Relaxed crystal structures

LaPI (C2/m), relaxed in vdW-DF3-opt2:
{"group": "C2/m", "cell": {"a": 8.889, "b": 4.274, "c": 10.575, "beta": 97.47}, "sites": [["La", "4i", 0.6306, 0, 0.1579], ["P", "4i", 0.9235, 0, 0.0708], ["I", "4i", 0.33, 0, 0.3484]]}

AsP3 (Pm), relaxed in vdW-DF3-opt2:
{"group": "Pm", "cell": {"a": 4.445, "b": 3.41, "c": 5.508, "beta": 101.77}, "sites": [["P", "1a", 0.969, 0, 0.189], ["As", "1b", 0.6099, 0.5, 0.211], ["P", "1a", 0.0097, 0, 0.7868], ["P", "1b", 0.3443, 0.5, 0.7843]]}

As2P9 (C2/c), relaxed in vdW-DF3-opt2:
{"group": "C2/c", "cell": {"a": 9.742, "b": 9.463, "c": 22.26, "beta": 106.54}, "sites": [["P", "8f", 0.2911, 0.1918, 0.1835], ["P", "8f", 0.1659, 0.0327, 0.1147], ["P", "8f", 0.0523, 0.9552, 0.1824], ["As", "8f", 0.932, 0.7687, 0.119], ["P", "8f", 0.0428, 0.3847, 0.071], ["P", "8f", 0.9999, 0.1592, 0.042], ["P", "8f", 0.798, 0.1423, 0.0704], ["As", "8f", 0.7471, 0.9079, 0.0354], ["P", "8f", 0.1462, 0.3774, 0.1733], ["P", "8f", 0.8699, 0.1047, 0.1729], ["P", "8f", 0.9507, 0.3207, 0.199]]}

As4P7 (C2/c), relaxed in vdW-DF3-opt2:
{"group": "C2/c", "cell": {"a": 9.78, "b": 9.602, "c": 22.634, "beta": 106.74}, "sites": [["P", "8f", 0.3, 0.1828, 0.1795], ["P", "8f", 0.1685, 0.0291, 0.1124], ["P", "8f", 0.0602, 0.9464, 0.1792], ["As", "8f", 0.9351, 0.7659, 0.115], ["P", "8f", 0.0417, 0.3787, 0.0659], ["P", "8f", 1.0001, 0.1547, 0.0411], ["P", "8f", 0.7969, 0.1374, 0.067], ["As", "8f", 0.7488, 0.9045, 0.0331], ["As", "8f", 0.1518, 0.3812, 0.1727], ["As", "8f", 0.8671, 0.1023, 0.1748], ["P", "8f", 0.9456, 0.3312, 0.2001]]}

Sb2P9 (C2/c), relaxed in vdW-DF3-opt2:
{"group": "C2/c", "cell": {"a": 10.425, "b": 9.391, "c": 22.546, "beta": 106.94}, "sites": [["P", "8f", 0.2776, 0.2114, 0.1906], ["P", "8f", 0.1554, 0.0542, 0.1227], ["P", "8f", 0.0447, 0.9913, 0.1892], ["Sb", "8f", 0.9392, 0.7722, 0.1271], ["P", "8f", 0.0525, 0.4108, 0.075], ["P", "8f", 0.0075, 0.1845, 0.0474], ["P", "8f", 0.8146, 0.1827, 0.0717], ["Sb", "8f", 0.7491, 0.9316, 0.0292], ["P", "8f", 0.1506, 0.4055, 0.1768], ["P", "8f", 0.8729, 0.1434, 0.1727], ["P", "8f", 0.9598, 0.3591, 0.199]]}

CuAlP2Se6 (R3), relaxed in vdW-DF3-opt2:
{"group": "R3", "cell": {"a": 6.317, "c": 19.889}, "sites": [["Al", "3a", 0, 0, 0.162], ["Cu", "3a", 0, 0, 0.893], ["P", "3a", 0, 0, 0.4437], ["P", "3a", 0, 0, 0.5556], ["Se", "9b", 0.3181, 0.001, 0.0838], ["Se", "9b", 0.2918, 0.3067, 0.2548]]}

AsP6 (P2), relaxed in vdW-DF3-opt2:
{"group": "P2", "cell": {"a": 9.27, "b": 9.148, "c": 12.03, "beta": 93.13}, "sites": [["P", "2e", 0.3377, 0.2013, 0.3786], ["P", "2e", 0.2491, 0.0305, 0.2621], ["P", "2e", 0.0874, 0.9493, 0.3766], ["P", "2e", 0.0032, 0.774, 0.2653], ["P", "2e", 0.8366, 0.6844, 0.3704], ["P", "2e", 0.7612, 0.5182, 0.2463], ["P", "2e", 0.6061, 0.4455, 0.3685], ["P", "2e", 0.5003, 0.2753, 0.2627], ["P", "2e", 0.1441, 0.3897, 0.1751], ["P", "2e", 0.1179, 0.1575, 0.128], ["P", "2e", 0.8901, 0.1429, 0.1751], ["As", "2e", 0.8678, 0.9009, 0.1145], ["P", "2e", 0.6299, 0.8749, 0.1648], ["P", "2e", 0.6239, 0.6447, 0.1137], ["P", "2e", 0.4, 0.6357, 0.1664], ["P", "2e", 0.3686, 0.4018, 0.1254], ["P", "2e", 0.1885, 0.3906, 0.3583], ["P", "2e", 0.9012, 0.1025, 0.3574], ["As", "2e", 0.6375, 0.8492, 0.3612], ["As", "2e", 0.444, 0.6481, 0.3621], ["P", "2e", 0.9718, 0.3253, 0.4101]]}
